Relaxed structures from a DFT study of the reaction O-H* + (O)2Si(OEt)2* → (O)3Si(OEt)* + EtOH (later ligand exchange; following O-H* + Si(OEt)4 → O-Si(OEt)3* + EtOH and then O-H* + O-Si(OEt)3* → (O)2Si(OEt)2* + EtOH; the grafted Si is bonded to two O of the surface) on amorphous SiO2 with 4.1 OH per nm²

They can include metastable forms and reference structures, such as a clean host or a free molecule. Learned potentials proposed many of the starting structures, and made any amorphous part.

A slab (C2H14O61Si30), relaxed in r2SCAN+rVV10 with the first 34 atoms held:
107
Lattice="12.0481 0 0 -0.1842 12.0409 0 0 0 27.5" pbc="T T F"
H 6.495 8.504 6
H 1.397 2.37 6.221
H 5.891 4.253 6.189
H 11.44 11.547 6.235
O 0.269 11.591 6.618
O 0.771 2.226 6.933
O 8.161 3.645 7.092
H 10.633 4.226 7.212
Si 6.606 3.958 7.436
Si 6.571 8.685 7.449
Si 0.771 0.764 7.654
O 7.192 10.182 7.743
H 2.94 4.14 7.884
Si 9.444 3.98 8.027
O 5.941 2.668 8.148
O 7.549 7.546 8.092
O 5.076 8.57 8.086
O 2.237 0.405 8.21
O 6.488 5.182 8.481
O 9.145 0.083 8.704
O 11.695 0.874 8.784
O 9.067 5.368 8.81
O 3.884 10.753 8.875
O 9.703 2.679 8.951
Si 7.654 6.183 8.968
Si 7.948 10.878 9
Si 3.326 0.06 9.347
Si 10.2 1.178 9.301
Si 4.285 9.267 9.312
O 8.806 9.659 9.647
O 2.968 8.441 9.835
O 6.863 11.426 10.101
O 5.329 9.28 10.562
O 2.308 11.819 10.685
Si 3.03 4.304 9.312
O 3.062 5.901 9.413
Si 5.346 2.514 9.65
O 4.46 1.166 9.65
O 4.386 3.754 9.986
O 1.818 3.596 10.113
O 7.339 6.433 10.529
Si 2.852 7.009 10.535
O 6.51 2.603 10.765
O 10.326 1.119 10.892
O 1.374 6.744 11.156
Si 9.116 9.523 11.277
O 11.708 3.348 11.407
Si 1.275 3.323 11.613
O 4.11 7.021 11.572
O 8.974 3.241 11.653
Si 7.024 11.531 11.712
Si 10.407 2.473 11.78
O 8.994 7.988 11.754
O 10.491 10.176 11.793
Si 4.978 8.37 11.915
Si 7.575 2.462 11.963
Si 7.697 7.036 11.978
Si 1.972 0.275 12.133
O 7.931 0.887 12.059
O 7.997 10.324 12.122
O 1.891 1.917 12.182
O 0.297 11.798 12.402
O 6.395 7.863 12.528
O 1.68 4.583 12.587
Si 1.127 6.126 12.636
O 5.752 11.427 12.704
O 4.022 9.231 12.887
O 8.073 5.879 13.043
Si 11.317 10.763 13.063
O 11.669 6.093 13.243
O 2.707 11.572 13.247
O 10.658 2.001 13.269
O 7.036 2.886 13.429
O 1.845 7.271 13.554
O -0.012 9.444 13.683
Si 3.336 10.243 13.955
O 10.498 11.631 14.229
Si 1.055 8.439 14.398
Si 5.85 11.406 14.364
Si 10.211 1.15 14.539
Si 8.586 5.574 14.549
H 7.962 10.717 14.665
O 8.619 1.163 14.808
Si 7.218 2.025 14.82
O 9.261 4.107 14.805
Si 11.328 6.277 14.845
O 6.077 0.888 14.868
O 9.75 6.643 14.942
O 2.247 9.434 14.862
O 7.061 10.482 14.9
O 4.499 10.745 14.94
H 6.622 6.277 15.41
O 0.167 7.522 15.428
O 11.6 4.843 15.581
O 7.322 5.641 15.574
O 10.848 2.113 15.715
Si 10.455 3.704 15.896
O 7.02 2.926 16.13
H 7.052 3.892 16.057
O 10.001 3.95 17.413
H 8.94 2.193 17.767
C 9.438 2.99 18.324
H 7.644 4.122 18.65
H 10.262 2.553 18.895
C 8.46 3.693 19.231
H 8.955 4.49 19.786
H 8.038 2.982 19.942

A slab (C2H14O61Si30), relaxed in r2SCAN+rVV10 with the first 34 atoms held:
107
Lattice="12.0481 0 0 -0.1842 12.0409 0 0 0 27.5" pbc="T T F"
H 6.495 8.504 6
H 1.397 2.37 6.221
H 5.891 4.253 6.189
H 11.44 11.547 6.235
O 0.269 11.591 6.618
O 0.771 2.226 6.933
O 8.161 3.645 7.092
H 10.633 4.226 7.212
Si 6.606 3.958 7.436
Si 6.571 8.685 7.449
Si 0.771 0.764 7.654
O 7.192 10.182 7.743
H 2.94 4.14 7.884
Si 9.444 3.98 8.027
O 5.941 2.668 8.148
O 7.549 7.546 8.092
O 5.076 8.57 8.086
O 2.237 0.405 8.21
O 6.488 5.182 8.481
O 9.145 0.083 8.704
O 11.695 0.874 8.784
O 9.067 5.368 8.81
O 3.884 10.753 8.875
O 9.703 2.679 8.951
Si 7.654 6.183 8.968
Si 7.948 10.878 9
Si 3.326 0.06 9.347
Si 10.2 1.178 9.301
Si 4.285 9.267 9.312
O 8.806 9.659 9.647
O 2.968 8.441 9.835
O 6.863 11.426 10.101
O 5.329 9.28 10.562
O 2.308 11.819 10.685
Si 3.03 4.304 9.312
O 3.061 5.901 9.412
O 4.46 1.166 9.65
Si 5.346 2.513 9.65
O 4.387 3.754 9.986
O 1.819 3.595 10.113
O 7.338 6.432 10.529
Si 2.852 7.009 10.535
O 6.509 2.6 10.767
O 10.328 1.119 10.892
O 1.375 6.742 11.157
Si 9.114 9.521 11.277
O 11.708 3.349 11.409
Si 1.276 3.322 11.614
O 4.111 7.02 11.571
O 8.974 3.24 11.652
Si 7.024 11.528 11.713
Si 10.407 2.474 11.779
O 8.995 7.985 11.752
O 10.488 10.177 11.796
Si 4.978 8.369 11.914
Si 7.576 2.459 11.964
Si 7.696 7.036 11.977
Si 1.972 0.274 12.133
O 7.934 0.884 12.059
O 7.993 10.319 12.12
O 1.889 1.916 12.182
O 0.297 11.796 12.401
O 6.395 7.863 12.528
O 1.683 4.582 12.588
Si 1.13 6.125 12.638
O 5.752 11.43 12.707
O 4.02 9.232 12.884
O 8.072 5.88 13.043
Si 11.318 10.762 13.065
O 11.673 6.089 13.245
O 2.708 11.573 13.248
O 10.656 2 13.269
O 7.041 2.883 13.432
O 1.847 7.27 13.555
O -0.011 9.442 13.683
Si 3.337 10.243 13.954
O 10.503 11.631 14.233
Si 1.058 8.439 14.398
Si 5.852 11.409 14.367
Si 10.213 1.149 14.539
Si 8.588 5.576 14.548
O 8.62 1.154 14.812
Si 7.221 2.025 14.824
O 9.263 4.109 14.798
Si 11.329 6.278 14.846
H 7.968 10.798 14.755
O 6.077 0.891 14.872
O 9.752 6.647 14.939
O 2.248 9.435 14.862
O 7.069 10.493 14.903
O 4.502 10.741 14.938
O 0.17 7.522 15.43
H 6.661 6.316 15.472
O 11.597 4.845 15.587
O 7.332 5.639 15.582
O 10.848 2.115 15.714
Si 10.451 3.706 15.895
O 7.032 2.922 16.137
H 7.066 3.888 16.077
O 9.983 3.944 17.41
H 9.059 2.115 17.774
C 9.472 2.963 18.326
H 11.371 2.033 18.729
H 8.649 3.44 18.859
C 10.562 2.522 19.274
H 10.971 3.376 19.813
H 10.161 1.813 20.001

A slab (C2H14O61Si30), relaxed in r2SCAN+rVV10 with the first 34 atoms held:
107
Lattice="12.0481 0 0 -0.1842 12.0409 0 0 0 27.5" pbc="T T F"
H 6.495 8.504 6
H 1.397 2.37 6.221
H 5.891 4.253 6.189
H 11.44 11.547 6.235
O 0.269 11.591 6.618
O 0.771 2.226 6.933
O 8.161 3.645 7.092
H 10.633 4.226 7.212
Si 6.606 3.958 7.436
Si 6.571 8.685 7.449
Si 0.771 0.764 7.654
O 7.192 10.182 7.743
H 2.94 4.14 7.884
Si 9.444 3.98 8.027
O 5.941 2.668 8.148
O 7.549 7.546 8.092
O 5.076 8.57 8.086
O 2.237 0.405 8.21
O 6.488 5.182 8.481
O 9.145 0.083 8.704
O 11.695 0.874 8.784
O 9.067 5.368 8.81
O 3.884 10.753 8.875
O 9.703 2.679 8.951
Si 7.654 6.183 8.968
Si 7.948 10.878 9
Si 3.326 0.06 9.347
Si 10.2 1.178 9.301
Si 4.285 9.267 9.312
O 8.806 9.659 9.647
O 2.968 8.441 9.835
O 6.863 11.426 10.101
O 5.329 9.28 10.562
O 2.308 11.819 10.685
Si 3.03 4.304 9.313
O 3.062 5.901 9.419
O 4.461 1.165 9.648
Si 5.347 2.513 9.651
O 4.387 3.753 9.986
O 1.817 3.597 10.112
O 7.335 6.435 10.528
Si 2.849 7.011 10.539
O 6.508 2.593 10.769
O 10.323 1.119 10.891
O 1.371 6.746 11.161
Si 9.111 9.523 11.278
O 11.703 3.35 11.402
Si 1.27 3.323 11.612
O 4.106 7.025 11.577
O 8.968 3.24 11.656
Si 7.015 11.538 11.709
Si 10.403 2.474 11.781
O 8.988 7.989 11.759
O 10.473 10.187 11.807
Si 4.974 8.374 11.918
Si 7.572 2.457 11.972
Si 7.692 7.033 11.976
Si 1.966 0.277 12.13
O 7.936 0.881 12.061
O 7.977 10.314 12.128
O 1.886 1.918 12.18
O 0.291 11.798 12.381
O 6.393 7.864 12.532
O 1.676 4.583 12.587
Si 1.124 6.125 12.642
O 5.738 11.437 12.693
O 4.026 9.237 12.896
O 8.071 5.873 13.036
Si 11.316 10.776 13.069
O 2.694 11.572 13.246
O 10.656 2.004 13.267
O 11.667 6.083 13.253
O 7.027 2.873 13.436
O 1.837 7.272 13.56
O -0.011 9.45 13.674
Si 3.329 10.251 13.961
H 7.775 10.287 14.197
O 10.519 11.648 14.237
Si 1.05 8.446 14.399
Si 5.849 11.393 14.354
Si 8.576 5.587 14.548
Si 10.22 1.161 14.55
O 8.635 1.204 14.827
Si 7.218 2.022 14.839
O 9.243 4.129 14.85
O 7.069 10.449 14.83
O 6.102 0.859 14.89
Si 11.318 6.287 14.85
O 9.74 6.664 14.93
O 2.243 9.436 14.866
O 4.484 10.767 14.945
H 6.603 6.31 15.377
O 0.157 7.535 15.43
O 11.576 4.871 15.622
O 7.307 5.685 15.566
O 10.886 2.133 15.701
Si 10.451 3.698 15.921
O 6.959 2.936 16.127
H 7.017 3.898 16.053
O 9.979 3.764 17.451
H 9.166 5.686 17.475
C 9.566 4.936 18.167
H 7.663 4.081 18.668
H 10.444 5.367 18.656
C 8.513 4.54 19.172
H 8.168 5.418 19.72
H 8.919 3.821 19.884

A slab (C2H14O61Si30), relaxed in r2SCAN+rVV10 with the first 34 atoms held:
107
Lattice="12.0481 0 0 -0.1842 12.0409 0 0 0 27.5" pbc="T T F"
H 6.495 8.504 6
H 1.397 2.37 6.221
H 5.891 4.253 6.189
H 11.44 11.547 6.236
O 0.269 11.59 6.618
O 0.771 2.226 6.933
O 8.161 3.645 7.092
H 10.634 4.226 7.212
Si 6.606 3.958 7.436
Si 6.571 8.685 7.449
Si 0.771 0.764 7.654
O 7.192 10.182 7.744
H 2.94 4.14 7.884
Si 9.444 3.98 8.027
O 5.941 2.668 8.148
O 7.549 7.546 8.092
O 5.076 8.57 8.086
O 2.237 0.405 8.21
O 6.488 5.182 8.481
O 9.145 0.083 8.704
O 11.695 0.874 8.784
O 9.067 5.368 8.81
O 3.884 10.753 8.875
O 9.703 2.679 8.951
Si 7.654 6.183 8.968
Si 7.948 10.878 9
Si 3.326 0.06 9.346
Si 10.2 1.178 9.301
Si 4.285 9.267 9.312
O 8.806 9.659 9.647
O 2.968 8.441 9.835
O 6.863 11.426 10.101
O 5.329 9.28 10.562
O 2.308 11.819 10.685
Si 3.031 4.305 9.312
O 3.065 5.902 9.41
O 4.46 1.165 9.65
Si 5.346 2.513 9.65
O 4.386 3.753 9.987
O 1.818 3.599 10.114
O 7.34 6.432 10.53
Si 2.854 7.008 10.534
O 6.508 2.599 10.766
O 10.328 1.119 10.892
O 1.375 6.739 11.152
Si 9.114 9.522 11.277
O 11.708 3.349 11.409
O 8.973 3.241 11.647
Si 1.276 3.324 11.614
O 4.112 7.019 11.571
Si 7.024 11.528 11.713
Si 10.406 2.475 11.778
O 8.996 7.986 11.752
O 10.487 10.181 11.796
Si 4.98 8.369 11.914
Si 7.576 2.46 11.962
Si 7.699 7.036 11.978
Si 1.972 0.275 12.133
O 7.933 0.884 12.06
O 7.992 10.318 12.119
O 1.891 1.917 12.181
O 0.296 11.8 12.404
O 6.396 7.862 12.528
O 1.68 4.584 12.589
Si 1.128 6.127 12.635
O 5.752 11.43 12.706
O 4.022 9.23 12.885
O 8.076 5.879 13.044
Si 11.315 10.766 13.066
O 11.67 6.094 13.241
O 2.708 11.572 13.246
O 10.649 2.006 13.269
O 7.042 2.887 13.429
O 1.844 7.274 13.551
O -0.013 9.447 13.685
Si 3.338 10.243 13.953
O 10.499 11.637 14.233
Si 1.056 8.442 14.397
Si 5.851 11.412 14.367
Si 10.21 1.155 14.541
Si 8.586 5.58 14.552
O 8.618 1.163 14.819
Si 7.217 2.031 14.823
O 9.255 4.112 14.817
Si 11.328 6.279 14.843
H 7.968 10.815 14.772
O 6.074 0.895 14.868
O 9.752 6.648 14.94
O 2.248 9.436 14.861
O 7.07 10.501 14.906
O 4.502 10.742 14.938
H 6.633 6.302 15.428
O 0.17 7.523 15.427
O 11.598 4.846 15.58
O 7.323 5.651 15.577
O 10.853 2.117 15.714
Si 10.455 3.707 15.9
O 7.01 2.934 16.129
H 7.047 3.9 16.061
O 10.014 3.945 17.422
H 8.5 2.71 18.091
H 10.143 2.08 18.308
C 9.522 2.978 18.366
C 9.576 3.586 19.745
H 8.959 4.483 19.792
H 10.599 3.856 20.008
H 9.205 2.872 20.481

A slab (C2H14O61Si30), relaxed in r2SCAN+rVV10 with the first 34 atoms held:
107
Lattice="12.0481 0 0 -0.1842 12.0409 0 0 0 27.5" pbc="T T F"
H 6.495 8.504 6
H 1.397 2.37 6.221
H 5.891 4.253 6.189
H 11.44 11.547 6.236
O 0.269 11.59 6.618
O 0.771 2.226 6.933
O 8.161 3.645 7.092
H 10.634 4.226 7.212
Si 6.606 3.958 7.436
Si 6.571 8.685 7.449
Si 0.771 0.764 7.654
O 7.192 10.182 7.744
H 2.94 4.14 7.884
Si 9.444 3.98 8.027
O 5.941 2.668 8.148
O 7.549 7.546 8.092
O 5.076 8.57 8.086
O 2.237 0.405 8.21
O 6.488 5.182 8.481
O 9.145 0.083 8.704
O 11.695 0.874 8.784
O 9.067 5.368 8.81
O 3.884 10.753 8.875
O 9.703 2.679 8.951
Si 7.654 6.183 8.968
Si 7.948 10.878 9
Si 3.326 0.06 9.346
Si 10.2 1.178 9.301
Si 4.285 9.267 9.312
O 8.806 9.659 9.647
O 2.968 8.441 9.835
O 6.863 11.426 10.101
O 5.329 9.28 10.562
O 2.308 11.819 10.685
Si 3.025 4.291 9.332
O 3.022 5.884 9.497
O 4.474 1.166 9.668
Si 5.369 2.518 9.662
O 4.398 3.753 9.989
O 1.838 3.539 10.142
O 7.307 6.384 10.539
Si 2.842 7.029 10.592
O 6.561 2.671 10.765
O 10.408 1.09 10.892
Si 9.174 9.46 11.222
O 1.396 6.778 11.286
O 11.763 3.285 11.537
O 10.686 9.893 11.52
O 4.098 7.082 11.629
O 9.121 3.212 11.743
Si 1.326 3.274 11.658
O 8.972 7.941 11.692
Si 7.134 11.545 11.715
O 8.065 0.908 11.878
Si 10.506 2.354 11.899
Si 7.68 2.466 11.911
Si 4.962 8.435 11.934
Si 7.629 7.076 11.955
Si 1.985 0.234 12.14
O 8.166 10.374 12.108
O 1.916 1.865 12.234
O 0.331 11.669 12.309
O 6.413 8.025 12.461
O 1.736 4.532 12.62
Si 1.17 6.059 12.73
Si 11.485 10.437 12.807
O 5.944 11.584 12.831
O 4.092 9.33 12.95
O 7.863 6.103 13.221
O 11.68 6.042 13.266
O 2.69 11.571 13.293
O 10.792 1.778 13.38
O 7.216 2.757 13.433
O 0.269 9.185 13.398
O 1.976 7.057 13.736
O 10.5 11.104 13.914
Si 3.374 10.296 14.034
Si 10.41 0.584 14.404
Si 1.176 8.304 14.425
Si 5.942 11.573 14.494
O 8.8 0.699 14.562
O 9.667 7.301 14.648
Si 7.737 1.928 14.74
Si 11.035 6.443 14.722
Si 8.126 6.735 14.72
O 2.317 9.381 14.908
H 7.961 10.817 14.936
H 7.076 8.769 15.03
O 7.054 10.499 15.019
O 4.518 10.967 14.969
O 6.42 1.02 15.138
O 7.085 7.817 15.239
O 10.59 5.018 15.441
O 0.109 7.48 15.393
O 8.579 2.984 15.647
O 11.22 0.745 15.79
O 8.054 5.526 15.793
Si 9.187 4.431 16.131
H 11.184 1.583 16.257
H 10.131 6.953 17.581
O 9.44 4.208 17.703
H 11.453 5.943 18.198
C 10.461 6.337 18.421
C 9.482 5.221 18.716
H 8.471 5.621 18.843
H 10.541 6.993 19.29
H 9.758 4.702 19.635
